Relaxed structures from a DFT study of Zn on Al's site next to a vacancy of O in Al2O3 (R-3c)

They can include metastable forms, forms that only their symmetry keeps from distorting, and reference structures, such as a clean host or a free molecule. Many lattices were held, and may come from another functional. Learned potentials proposed many of the starting structures, and made any amorphous part.

A supercell with the defect (75 Al, 113 O and 1 Zn atoms, charge -1), relaxed in r2SCAN:
189
Lattice="4.7596 10.9917 -4.3321 7.1393 -9.6178 -4.3321 -11.8989 -1.374 -4.3321" pbc="T T T"
Al -0.005 0.003 -11.062
Al 2.385 1.37 -10.737
Al 0.002 -2.742 -10.595
Al -2.389 1.374 -10.583
O -3.108 -5.39 -9.748
O -0.92 -4.121 -9.748
O -3.11 -2.864 -9.746
O 1.653 -2.852 -9.749
O -0.739 -1.268 -9.747
O 4.053 -1.283 -9.706
O -3.306 -0.004 -9.747
O 1.443 0.006 -9.74
O 6.226 -0.001 -9.744
O -0.762 1.261 -9.717
O 4.036 1.262 -9.738
O -3.115 2.863 -9.746
O 1.655 2.867 -9.742
O -0.923 4.12 -9.749
O -3.109 5.387 -9.749
Al -4.754 -5.505 -8.9
Al 0.005 -5.503 -8.903
Al -2.379 -1.376 -8.903
Al 2.379 -1.355 -8.92
Al 7.137 -1.373 -8.904
Al 0.012 2.741 -8.916
Al 4.747 2.742 -8.918
Al -4.762 2.75 -8.904
Al -2.401 6.885 -8.899
Al -4.788 -8.272 -8.362
Al -2.377 -4.124 -8.422
Al 2.38 -4.115 -8.429
Al -4.753 0.001 -8.43
Al 0.005 0.004 -8.429
Al 4.754 0.003 -8.429
Al 9.521 -0.005 -8.423
Al -2.376 4.125 -8.421
Al 2.379 4.115 -8.429
Al -4.755 8.366 -8.421
O -6.442 -8.352 -7.575
O -4.033 -6.76 -7.589
O 0.727 -6.759 -7.587
O -6.221 -5.499 -7.582
O -1.459 -5.484 -7.575
O 3.302 -5.494 -7.583
O -4.033 -4.233 -7.582
O 0.731 -4.23 -7.584
O 5.493 -4.236 -7.576
O -6.41 -2.637 -7.584
O -1.652 -2.637 -7.582
O 3.107 -2.64 -7.574
O 7.871 -2.641 -7.579
O -3.836 -1.375 -7.583
O 0.919 -1.374 -7.58
O 5.687 -1.375 -7.575
O 10.439 -1.377 -7.581
O -6.393 -0.111 -7.607
O -1.651 -0.114 -7.577
O 3.108 -0.114 -7.575
O 7.871 -0.115 -7.581
O -4.021 1.49 -7.589
O 0.727 1.488 -7.575
O 5.49 1.483 -7.579
O 10.233 1.484 -7.579
O 8.051 2.745 -7.583
O -6.209 2.755 -7.588
O -1.457 2.754 -7.574
O 3.303 2.75 -7.575
O -4.027 4.019 -7.581
O 0.728 4.015 -7.578
O 5.489 4.01 -7.58
O -6.41 5.608 -7.582
O -1.65 5.607 -7.58
O 3.104 5.608 -7.577
O -3.839 6.884 -7.588
O 0.921 6.872 -7.581
O -6.421 8.136 -7.584
O -1.64 8.13 -7.573
O -3.921 -9.593 -7.504
O -1.623 -8.295 -7.523
O -3.999 9.675 -7.481
Al -4.755 5.516 -6.751
Al -7.152 -6.863 -6.732
Al -2.377 -6.87 -6.728
Al 2.37 -6.871 -6.749
Al -4.765 -2.745 -6.737
Al 0 -2.747 -6.744
Al 4.759 -2.747 -6.739
Al 9.524 -2.749 -6.739
Al -7.11 1.37 -6.736
Al -2.377 1.375 -6.742
Al 2.381 1.374 -6.749
Al 7.135 1.368 -6.742
Al -0.002 5.499 -6.741
Al 4.759 5.495 -6.743
Al -2.385 9.62 -6.73
Al 2.373 -9.618 -6.264
Al -4.765 -5.492 -6.253
Al -0.001 -5.498 -6.26
Al 4.757 -5.5 -6.257
Al -2.383 -1.373 -6.258
Al 2.381 -1.375 -6.264
Al 7.139 -1.379 -6.258
Al -9.516 2.742 -6.264
Al 0.001 2.749 -6.262
Al 4.762 2.747 -6.264
Al -4.751 2.762 -6.256
Al -2.382 6.878 -6.259
Al 2.382 6.869 -6.257
Al 7.135 6.876 -6.256
Al -7.149 -1.359 -6.244
O -10.286 -1.537 -5.452
O -7.783 0.147 -5.456
O 4.025 -9.73 -5.417
O 1.649 -8.129 -5.417
O 6.408 -8.131 -5.415
O 3.838 -6.87 -5.415
O -0.916 -6.844 -5.387
O -3.115 -5.599 -5.416
O 1.653 -5.605 -5.419
O 6.43 -5.626 -5.409
O -5.496 -4.009 -5.414
O -0.73 -4.008 -5.417
O 4.034 -4.017 -5.413
O 1.458 -2.75 -5.421
O 6.22 -2.757 -5.414
O -8.06 -2.735 -5.418
O -3.301 -2.749 -5.417
O -5.481 -1.485 -5.419
O -0.734 -1.486 -5.421
O 4.033 -1.487 -5.415
O -3.107 0.114 -5.416
O 1.65 0.112 -5.418
O 6.413 0.106 -5.421
O -5.647 1.395 -5.421
O -0.919 1.374 -5.413
O 3.84 1.372 -5.423
O -3.099 2.642 -5.416
O 1.651 2.638 -5.419
O 6.413 2.638 -5.42
O -7.858 2.654 -5.43
O -5.483 4.245 -5.418
O -0.726 4.233 -5.411
O 4.034 4.236 -5.42
O -3.297 5.499 -5.415
O 1.46 5.494 -5.413
O 6.218 5.496 -5.418
O -0.726 6.755 -5.413
O 4.032 6.762 -5.415
O 6.409 8.341 -5.427
O 1.647 8.35 -5.415
O 3.823 9.61 -5.418
Zn -9.761 0.42 -5.089
Al 4.746 -8.25 -4.569
Al -2.382 -4.123 -4.573
Al 2.379 -4.12 -4.573
Al -4.768 0.012 -4.577
Al 0.001 -0.007 -4.575
Al 4.764 0.002 -4.569
Al -2.38 4.126 -4.574
Al 2.387 4.12 -4.579
Al 4.78 8.253 -4.575
Al 2.372 -6.87 -4.096
Al -0.003 -2.752 -4.099
Al -4.763 -2.744 -4.091
Al 4.758 -2.745 -4.089
Al -7.195 1.339 -4.089
Al -2.38 1.373 -4.094
Al 2.385 1.373 -4.103
Al 0.001 5.497 -4.094
Al 4.761 5.501 -4.094
O 3.103 -5.384 -3.25
O 0.917 -4.126 -3.258
O -1.653 -2.859 -3.252
O 3.106 -2.857 -3.253
O -4.026 -1.262 -3.252
O 0.719 -1.269 -3.275
O 3.302 0.004 -3.255
O 3.128 2.862 -3.274
O 3.107 5.385 -3.255
O -6.205 -0.001 -3.249
O -1.459 0.001 -3.248
O -4.023 1.266 -3.247
O 0.731 1.271 -3.25
O -1.652 2.86 -3.247
O 0.922 4.116 -3.248
Al -2.384 -1.376 -2.408
Al 2.365 -1.368 -2.395
Al -0.011 2.751 -2.404
Al -0.004 -0.016 -1.922
